Relaxed structures: ZrNi4Ag

One point defect at a time was put into ZrNi4Ag: Ag-on-Ni antisite; Zr vacancy; Ag vacancy. The perfect cell has 24 atoms. Its lattice was held, and the atoms relaxed.

ZrNi4Ag (F-43m), relaxed in r2SCAN (our DFT code):
{"group": "F-43m", "cell": {"a": 6.777}, "sites": [["Ag", "4c", 0.25, 0.25, 0.25], ["Ni", "16e", 0.1244, 0.1244, 0.6244], ["Zr", "4a", 0, 0, 0]]}

ZrNi4Ag (F-43m), relaxed in rVV10 (our DFT code):
{"group": "F-43m", "cell": {"a": 6.883}, "sites": [["Ag", "4c", 0.25, 0.25, 0.25], ["Ni", "16e", 0.1245, 0.1245, 0.6245], ["Zr", "4a", 0, 0, 0]]}

ZrNi4Ag (F-43m), relaxed in r2SCAN+rVV10 (our DFT code):
{"group": "F-43m", "cell": {"a": 6.753}, "sites": [["Ag", "4c", 0.25, 0.25, 0.25], ["Ni", "16e", 0.1244, 0.1244, 0.6244], ["Zr", "4a", 0, 0, 0]]}

A neutral Ag-on-Ni antisite in ZrNi4Ag (F-43m), 24-atom cell, relaxed in r2SCAN (our DFT code):
{"group": "R3m", "cell": {"a": 9.585, "c": 11.739}, "sites": [["Ag", "3a", 0, 0, 0.3761], ["Ag", "3a", 0, 0, 0.7529], ["Ag", "9b", 0.0029, 0.5015, 0.7495], ["Ni", "9b", 0.084, 0.1679, 0.5486], ["Ni", "9b", 0.167, 0.3339, 0.709], ["Ni", "9b", 0.1693, 0.0846, 0.202], ["Ni", "18c", 0.0007, 0.2504, 0.8746], ["Zr", "3a", 0, 0, 0.9985], ["Zr", "9b", 0.1703, 0.3406, 0.3326]]}

A neutral Ag-on-Ni antisite in ZrNi4Ag (F-43m), 24-atom cell, relaxed in PBEsol (VASP):
{"group": "R3m", "cell": {"a": 9.535, "c": 11.677}, "sites": [["Ag", "3a", 0, 0, 0.376], ["Ag", "3a", 0, 0, 0.7527], ["Ag", "9b", 0.0029, 0.5015, 0.7496], ["Ni", "9b", 0.084, 0.168, 0.5483], ["Ni", "9b", 0.167, 0.3339, 0.7089], ["Ni", "9b", 0.1691, 0.0846, 0.2023], ["Ni", "18c", 0.0007, 0.2503, 0.8746], ["Zr", "3a", 0, 0, 0.9986], ["Zr", "9b", 0.1701, 0.3402, 0.3327]]}

A neutral Ag-on-Ni antisite in ZrNi4Ag (F-43m), 24-atom cell, relaxed in rVV10 (our DFT code):
{"group": "R3m", "cell": {"a": 9.734, "c": 11.921}, "sites": [["Ag", "3a", 0, 0, 0.376], ["Ag", "3a", 0, 0, 0.7529], ["Ag", "9b", 0.0027, 0.5014, 0.7495], ["Ni", "9b", 0.084, 0.1681, 0.5486], ["Ni", "9b", 0.167, 0.334, 0.7089], ["Ni", "9b", 0.1691, 0.0845, 0.202], ["Ni", "18c", 0.0006, 0.2504, 0.8746], ["Zr", "3a", 0, 0, 0.9985], ["Zr", "9b", 0.1703, 0.3405, 0.3326]]}

A neutral Ag-on-Ni antisite in ZrNi4Ag (F-43m), 24-atom cell, relaxed in r2SCAN+rVV10 (our DFT code):
{"group": "R3m", "cell": {"a": 9.55, "c": 11.697}, "sites": [["Ag", "3a", 0, 0, 0.3761], ["Ag", "3a", 0, 0, 0.7528], ["Ag", "9b", 0.0029, 0.5014, 0.7495], ["Ni", "9b", 0.084, 0.1679, 0.5485], ["Ni", "9b", 0.167, 0.3339, 0.709], ["Ni", "9b", 0.1693, 0.0846, 0.2021], ["Ni", "18c", 0.0008, 0.2504, 0.8746], ["Zr", "3a", 0, 0, 0.9985], ["Zr", "9b", 0.1702, 0.3404, 0.3327]]}

A neutral Zr vacancy in ZrNi4Ag (F-43m), 24-atom cell, spin-polarized, relaxed in r2SCAN (our DFT code):
{"group": "P-43m", "cell": {"a": 6.777}, "sites": [["Ag", "4e", 0.2384, 0.2384, 0.2384], ["Ni", "4e", 0.376, 0.376, 0.624], ["Ni", "12i", 0.1262, 0.1262, 0.6227], ["Zr", "3c", 0, 0.5, 0.5]]}

A neutral Zr vacancy in ZrNi4Ag (F-43m), 24-atom cell, spin-polarized, relaxed in PBEsol (VASP):
{"group": "P-43m", "cell": {"a": 6.742}, "sites": [["Ag", "4e", 0.2399, 0.2399, 0.2399], ["Ni", "4e", 0.3757, 0.3757, 0.6243], ["Ni", "12i", 0.126, 0.126, 0.6229], ["Zr", "3c", 0, 0.5, 0.5]]}

A neutral Zr vacancy in ZrNi4Ag (F-43m), 24-atom cell, spin-polarized, relaxed in rVV10 (our DFT code):
{"group": "P-43m", "cell": {"a": 6.883}, "sites": [["Ag", "4e", 0.2393, 0.2393, 0.2393], ["Ni", "4e", 0.3758, 0.3758, 0.6242], ["Ni", "12i", 0.1263, 0.1263, 0.6227], ["Zr", "3c", 0, 0.5, 0.5]]}

A neutral Zr vacancy in ZrNi4Ag (F-43m), 24-atom cell, spin-polarized, relaxed in r2SCAN+rVV10 (our DFT code):
{"group": "P-43m", "cell": {"a": 6.753}, "sites": [["Ag", "4e", 0.2388, 0.2388, 0.2388], ["Ni", "4e", 0.3759, 0.3759, 0.6241], ["Ni", "12i", 0.1259, 0.1259, 0.6232], ["Zr", "3c", 0, 0.5, 0.5]]}

A neutral Ag vacancy in ZrNi4Ag (F-43m), 24-atom cell, relaxed in r2SCAN (our DFT code):
{"group": "P-43m", "cell": {"a": 6.777}, "sites": [["Ag", "3c", 0, 0.5, 0.5], ["Ni", "4e", 0.3745, 0.3745, 0.3745], ["Ni", "12i", 0.1261, 0.1261, 0.3753], ["Zr", "4e", 0.2401, 0.2401, 0.7599]]}

A neutral Ag vacancy in ZrNi4Ag (F-43m), 24-atom cell, relaxed in PBEsol (VASP):
{"group": "P-43m", "cell": {"a": 6.742}, "sites": [["Ag", "3c", 0, 0.5, 0.5], ["Ni", "4e", 0.3746, 0.3746, 0.3746], ["Ni", "12i", 0.1261, 0.1261, 0.3756], ["Zr", "4e", 0.2406, 0.2406, 0.7594]]}

A neutral Ag vacancy in ZrNi4Ag (F-43m), 24-atom cell, relaxed in rVV10 (our DFT code):
{"group": "P-43m", "cell": {"a": 6.883}, "sites": [["Ag", "3c", 0, 0.5, 0.5], ["Ni", "4e", 0.3745, 0.3745, 0.3745], ["Ni", "12i", 0.1255, 0.1255, 0.3746], ["Zr", "4e", 0.2416, 0.2416, 0.7584]]}

A neutral Ag vacancy in ZrNi4Ag (F-43m), 24-atom cell, relaxed in r2SCAN+rVV10 (our DFT code):
{"group": "P-43m", "cell": {"a": 6.753}, "sites": [["Ag", "3c", 0, 0.5, 0.5], ["Ni", "4e", 0.3745, 0.3745, 0.3745], ["Ni", "12i", 0.1261, 0.1261, 0.3752], ["Zr", "4e", 0.2402, 0.2402, 0.7599]]}
